Relaxed structures: P63/mcm Nb5N6(10-10) on I41md NbAs(001)

2 cells of Nb5N6(10-10) on 9 of NbAs(001), with [0001] along [010]; the film is strained by −0.2% and −0.4% in the plane and +0.4% along its normal. The learned potential PET-MAD placed the film on the substrate, for up to three pairs of terminations. DFT then relaxed up to 6 Å on each side of the interface, with the rest of the substrate held and the rest of the film rigid, and the same atoms of each slab alone.

The strained slab of P63/mcm Nb5N6(10-10) alone (72 N and 60 Nb atoms), relaxed in r2SCAN+rVV10:
132
Lattice="10.3606 0 0 0 10.3606 0 0 0 26.88" pbc="T T F"
N 2.049 5.526 6.721
N 7.229 8.27 6.721
N 7.199 5.553 6.764
Nb 3.467 6.893 6.807
Nb 8.646 6.903 6.806
N 2.019 8.242 6.764
Nb 2.604 4.239 8.091
Nb 0.965 6.863 8.085
Nb 6.145 6.932 8.085
Nb 7.786 9.556 8.092
N 1.093 0.402 8.183
N 6.188 0.355 8.247
N 6.272 3.034 8.184
N 1.008 3.081 8.248
N 9.601 5.539 8.181
N 4.419 5.572 8.204
N 9.599 8.223 8.204
N 4.42 8.256 8.181
Nb 9.819 1.536 8.257
Nb 4.64 1.897 8.256
Nb 7.737 4.405 8.252
Nb 2.557 9.391 8.251
N 3.633 0.444 9.572
N 8.813 2.992 9.571
Nb 5.235 4.27 9.604
N 1.825 5.532 9.607
N 6.993 5.625 9.639
N 1.812 8.17 9.638
N 7.005 8.263 9.607
Nb 0.056 9.526 9.603
N 8.743 0.404 9.716
Nb 1.909 1.739 9.727
Nb 7.088 1.696 9.728
N 3.564 3.031 9.716
Nb 0.077 4.317 9.67
Nb 3.568 6.878 9.717
Nb 8.749 6.917 9.717
Nb 5.259 9.477 9.668
N 0.96 0.366 11.191
N 6.131 0.391 11.184
Nb 4.409 1.73 11.196
Nb 9.589 1.705 11.196
N 0.951 3.043 11.184
N 6.141 3.069 11.191
N 4.495 5.57 11.196
N 9.64 5.575 11.185
Nb 1.029 6.887 11.187
Nb 6.209 6.908 11.187
N 4.459 8.222 11.184
N 9.675 8.226 11.195
Nb 1.872 1.718 12.648
Nb 7.052 1.718 12.648
Nb 3.569 6.899 12.643
Nb 8.749 6.899 12.643
N 3.604 0.394 12.72
N 8.784 0.394 12.72
N 3.6 3.043 12.714
N 8.781 3.043 12.714
Nb 0.131 4.307 12.689
Nb 5.311 4.307 12.689
N 1.84 5.573 12.72
N 7.02 5.573 12.72
N 1.838 8.223 12.714
N 7.019 8.223 12.714
Nb 0.131 9.487 12.689
Nb 5.311 9.487 12.689
N 1.013 0.393 14.162
N 6.193 0.393 14.162
Nb 4.461 1.718 14.237
Nb 9.642 1.718 14.237
N 1.01 3.043 14.167
N 6.191 3.043 14.167
Nb 2.72 4.307 14.19
Nb 7.9 4.307 14.19
N 4.429 5.573 14.157
N 9.609 5.573 14.157
Nb 0.979 6.899 14.231
Nb 6.16 6.899 14.231
N 4.428 8.223 14.163
N 9.608 8.223 14.163
Nb 2.72 9.488 14.19
Nb 7.9 9.488 14.19
N 3.553 0.403 15.683
N 8.733 0.403 15.683
Nb 1.819 1.718 15.68
Nb 6.999 1.718 15.68
N 3.556 3.033 15.682
N 8.736 3.033 15.682
N 1.897 5.564 15.698
N 7.077 5.564 15.698
Nb 3.613 6.899 15.671
Nb 8.794 6.899 15.671
N 1.888 8.234 15.698
N 7.069 8.234 15.698
Nb 4.44 1.719 17.161
Nb 9.62 1.719 17.161
Nb 2.792 4.33 17.197
Nb 7.972 4.33 17.197
Nb 0.935 6.899 17.187
Nb 6.116 6.899 17.187
Nb 2.789 9.457 17.191
Nb 7.97 9.457 17.191
N 1.024 0.387 17.25
N 6.205 0.387 17.25
N 1.022 3.045 17.252
N 6.202 3.045 17.252
N 4.408 5.622 17.278
N 9.588 5.622 17.278
N 4.411 8.173 17.277
N 9.591 8.173 17.277
Nb 0.297 4.247 18.65
Nb 5.477 4.247 18.65
Nb 3.356 6.899 18.638
Nb 8.537 6.899 18.638
Nb 0.298 9.551 18.647
Nb 5.478 9.551 18.647
N 3.616 0.385 18.709
N 8.796 0.385 18.709
N 3.614 3.047 18.716
N 8.794 3.047 18.716
N 1.843 5.539 18.669
N 7.023 5.539 18.669
N 1.843 8.257 18.677
N 7.023 8.257 18.677
Nb 1.88 1.716 18.759
Nb 7.06 1.716 18.759
N 0.832 0.356 20.136
N 6.012 0.356 20.136
Nb 4.617 1.717 20.091
Nb 9.797 1.717 20.091
N 0.823 3.08 20.14
N 6.003 3.08 20.14
